Relaxed structures from a DFT study of these cases:
- As in place of one Co atom 0.2 Å below the Al/Co-terminated CoAl(110) surface
- As in place of one Co atom 2.1 Å below the Al/Co-terminated CoAl(110) surface
- As in place of one Co atom 4.1 Å below the Al/Co-terminated CoAl(110) surface

They can include metastable forms, forms that only their symmetry keeps from distorting, and reference structures, such as a clean host or a free molecule. Many lattices were held, and may come from another functional. Learned potentials proposed many of the starting structures, and made any amorphous part.

A slab (36 Al, 1 As and 35 Co atoms), relaxed in rev-vdW-DF2 with the first 24 atoms held:
72
Lattice="8.509 0 0 -2.8363 8.0223 0 0 0 23.5" pbc="T T F"
Al 0 0 5.5
Co 6.145 0.669 5.5
Al 3.782 1.337 5.5
Co 1.418 2.006 5.5
Al -0.945 2.674 5.5
Co 5.2 3.343 5.5
Al 2.836 4.011 5.5
Co 0.473 4.68 5.5
Al -1.891 5.348 5.5
Co 4.255 6.017 5.5
Al 1.891 6.685 5.5
Co -0.473 7.354 5.5
Co 4.255 0 7.506
Al 1.891 0.669 7.506
Co -0.473 1.337 7.506
Al 5.673 2.006 7.506
Co 3.309 2.674 7.506
Al 0.945 3.343 7.506
Co -1.418 4.011 7.506
Al 4.727 4.68 7.506
Co 2.364 5.348 7.506
Al 0 6.017 7.506
Co -2.364 6.685 7.506
Al 3.782 7.354 7.506
Al 0 0.001 9.512
Co 6.145 0.67 9.511
Al 3.78 1.336 9.501
Co 1.413 2.005 9.507
Al -0.947 2.678 9.511
Co 5.2 3.343 9.514
Al 2.836 4.011 9.501
Co 0.471 4.681 9.514
Al -1.889 5.344 9.511
Co 4.261 6.017 9.509
Al 1.893 6.686 9.502
Co -0.473 7.351 9.513
Al 1.886 0.665 11.521
Co -0.477 1.351 11.513
Al 5.673 2.009 11.524
Co 3.298 2.668 11.492
Al 0.941 3.344 11.521
Co 7.089 4.013 11.539
Al 4.728 4.679 11.525
Co 2.375 5.352 11.492
Al 0.002 6.016 11.526
Co -2.358 6.671 11.518
Al 3.789 7.354 11.522
Co 1.419 8.021 11.503
Al -0.001 0.005 13.482
Co 6.158 0.682 13.502
Al 3.774 1.332 13.509
Co 1.406 2.008 13.507
Co 5.191 3.343 13.499
Al 2.834 4.007 13.507
Co 0.473 4.686 13.494
Co 4.277 6.013 13.526
Al 1.901 6.691 13.513
Co -0.49 7.337 13.524
Al -0.959 2.716 13.62
Al 6.628 5.314 13.615
Co 4.261 0.014 15.425
Co -0.438 1.242 15.424
Co 3.349 2.673 15.429
Co 2.325 5.327 15.417
Co -2.384 6.754 15.513
Al 5.708 2.009 15.598
Al 0.938 3.32 15.593
Al 4.68 4.669 15.638
Al 0.036 6.03 15.638
Al 3.734 7.323 15.642
Al 1.944 0.684 15.652
As 6.601 5.365 17.217

A slab (36 Al, 1 As and 35 Co atoms), relaxed in rev-vdW-DF2 with the first 24 atoms held:
72
Lattice="8.509 0 0 -2.8363 8.0223 0 0 0 23.5" pbc="T T F"
Al 0 0 5.5
Co 6.145 0.669 5.5
Al 3.782 1.337 5.5
Co 1.418 2.006 5.5
Al -0.945 2.674 5.5
Co 5.2 3.343 5.5
Al 2.836 4.011 5.5
Co 0.473 4.68 5.5
Al -1.891 5.348 5.5
Co 4.255 6.017 5.5
Al 1.891 6.685 5.5
Co -0.473 7.354 5.5
Co 4.255 0 7.506
Al 1.891 0.669 7.506
Co -0.473 1.337 7.506
Al 5.673 2.006 7.506
Co 3.309 2.674 7.506
Al 0.945 3.343 7.506
Co -1.418 4.011 7.506
Al 4.727 4.68 7.506
Co 2.364 5.348 7.506
Al 0 6.017 7.506
Co -2.364 6.685 7.506
Al 3.782 7.354 7.506
Al 0.002 0.003 9.504
Co 6.146 0.669 9.523
Al 3.79 1.338 9.512
Co 1.418 2.004 9.514
Al 7.557 2.669 9.512
Co 5.2 3.34 9.515
Al 2.832 4.01 9.499
Co 0.456 4.67 9.497
Al -1.889 5.35 9.498
Co 4.254 6.02 9.531
Al 1.891 6.687 9.503
Co -0.455 7.364 9.497
Co 4.276 0 11.534
Al 1.906 0.675 11.518
Co 8.022 1.318 11.533
Co 3.315 2.687 11.517
Al 0.923 3.327 11.513
Co 7.077 4.019 11.52
Al 4.723 4.696 11.516
Co 2.331 5.331 11.482
Al 0.011 6.023 11.504
Co -2.327 6.701 11.479
Al 5.669 2.018 11.558
Al 3.788 7.333 11.555
Al 0.017 0.015 13.539
Co 6.137 0.688 13.544
Co 1.398 1.981 13.515
Al 2.748 3.913 13.514
Co 0.509 4.673 13.509
Al -1.752 5.347 13.512
Al 1.851 6.692 13.541
Co -0.485 7.368 13.511
Al 3.784 1.354 13.554
Al 7.549 2.683 13.555
Co 5.17 3.436 13.565
As 4.325 5.817 14.078
Co 8.019 1.307 15.466
Co 3.308 2.697 15.49
Co 7.075 4.037 15.481
Co 2.465 5.337 15.493
Co 6.073 6.618 15.497
Co 1.435 8.019 15.462
Al 0.022 6.017 15.65
Al 1.892 0.659 15.654
Al 5.67 2.017 15.681
Al 0.926 3.335 15.662
Al 3.731 7.472 16.086
Al 4.782 4.518 16.299

A slab (36 Al, 1 As and 35 Co atoms), relaxed in rev-vdW-DF2 with the first 24 atoms held:
72
Lattice="8.509 0 0 -2.8363 8.0223 0 0 0 23.5" pbc="T T F"
Al 0 0 5.5
Co 6.145 0.669 5.5
Al 3.782 1.337 5.5
Co 1.418 2.006 5.5
Al -0.945 2.674 5.5
Co 5.2 3.343 5.5
Al 2.836 4.011 5.5
Co 0.473 4.68 5.5
Al -1.891 5.348 5.5
Co 4.255 6.017 5.5
Al 1.891 6.685 5.5
Co -0.473 7.354 5.5
Co 4.255 0 7.506
Al 1.891 0.669 7.506
Co -0.473 1.337 7.506
Al 5.673 2.006 7.506
Co 3.309 2.674 7.506
Al 0.945 3.343 7.506
Co -1.418 4.011 7.506
Al 4.727 4.68 7.506
Co 2.364 5.348 7.506
Al 0 6.017 7.506
Co -2.364 6.685 7.506
Al 3.782 7.354 7.506
Al 0.001 0.003 9.501
Co 6.148 0.665 9.523
Al 3.788 1.338 9.51
Co 1.419 2.004 9.517
Al 7.559 2.67 9.513
Co 5.198 3.348 9.52
Al 2.834 4.01 9.499
Co 0.458 4.672 9.504
Al -1.891 5.348 9.5
Co 4.253 6.017 9.524
Al 1.89 6.687 9.497
Co -0.46 7.362 9.5
Al 1.902 0.666 11.521
Co 8.031 1.316 11.53
Al 5.672 2.017 11.525
Co 3.315 2.688 11.517
Al 0.928 3.334 11.519
Co 7.074 4.019 11.529
Co 2.331 5.339 11.475
Al -0.003 6.023 11.512
Co -2.342 6.696 11.476
Co 1.439 8.017 11.523
Al 4.716 4.717 11.554
Al 3.797 7.312 11.562
Co 6.152 0.688 13.494
Al 3.77 1.335 13.522
Co 1.409 1.993 13.507
Al -0.946 2.677 13.537
Co 5.213 3.366 13.546
Al 2.846 4.061 13.468
Co 0.455 4.686 13.513
Al 6.575 5.386 13.499
Al 1.944 6.659 13.517
Co -0.478 7.342 13.514
Al 5.654 7.956 13.534
Co 3.341 2.774 15.404
Co 1.428 7.977 15.417
Co 8.031 1.3 15.489
Al 0.988 3.342 15.517
Co 7.029 4.029 15.508
Co 2.41 5.302 15.457
Co 6.156 6.621 15.502
Al 1.926 0.683 15.634
Al 5.611 1.926 15.559
Al 0.034 6.003 15.628
Al 3.773 7.346 15.596
As 4.715 4.7 15.707
Al -0.918 2.632 17.324

A slab (36 Al, 1 As and 35 Co atoms), relaxed in rev-vdW-DF2 with the first 24 atoms held:
72
Lattice="8.509 0 0 -2.8363 8.0223 0 0 0 23.5" pbc="T T F"
Al 0 0 5.5
Co 6.145 0.669 5.5
Al 3.782 1.337 5.5
Co 1.418 2.006 5.5
Al -0.945 2.674 5.5
Co 5.2 3.343 5.5
Al 2.836 4.011 5.5
Co 0.473 4.68 5.5
Al -1.891 5.348 5.5
Co 4.255 6.017 5.5
Al 1.891 6.685 5.5
Co -0.473 7.354 5.5
Co 4.255 0 7.506
Al 1.891 0.669 7.506
Co -0.473 1.337 7.506
Al 5.673 2.006 7.506
Co 3.309 2.674 7.506
Al 0.945 3.343 7.506
Co -1.418 4.011 7.506
Al 4.727 4.68 7.506
Co 2.364 5.348 7.506
Al 0 6.017 7.506
Co -2.364 6.685 7.506
Al 3.782 7.354 7.506
Al 0 0 9.503
Co 6.169 0.679 9.507
Al 3.772 1.358 9.466
Co 1.426 2.006 9.535
Al -0.937 2.681 9.508
Co 5.191 3.335 9.533
Al 2.836 4.011 9.536
Co 0.481 4.687 9.532
Al 6.609 5.341 9.508
Co 4.247 6.016 9.535
Al 1.901 6.664 9.464
Co -0.496 7.343 9.508
Al 1.78 0.696 11.543
Co 8.002 1.349 11.536
Al 5.721 2.088 11.543
Co 7.09 4.01 11.538
Al -0.052 5.93 11.542
Co -2.329 6.673 11.536
Al 3.894 7.327 11.544
Co 3.313 2.649 11.567
Al 0.953 3.345 11.559
Al 4.72 4.678 11.559
Co 2.358 5.378 11.567
As 1.418 8.017 11.714
Co 6.112 0.653 13.533
Co 1.413 2.006 13.55
Co -0.436 7.368 13.531
Al 0.002 0 13.579
Al 7.558 2.666 13.58
Co 5.2 3.347 13.55
Al 2.837 4.011 13.611
Co 0.474 4.676 13.551
Al -1.883 5.356 13.58
Co 4.261 6.017 13.55
Al 3.749 1.434 13.766
Al 1.926 6.588 13.77
Co 8.034 1.326 15.495
Co -1.418 4.011 15.486
Co -2.359 6.696 15.495
Co 4.255 0 15.568
Co 3.286 2.737 15.607
Co 2.389 5.285 15.608
Al 1.888 0.677 15.735
Al 5.678 2.014 15.736
Al 0.914 3.331 15.725
Al 4.759 4.691 15.725
Al -0.003 6.008 15.736
Al 3.788 7.346 15.736
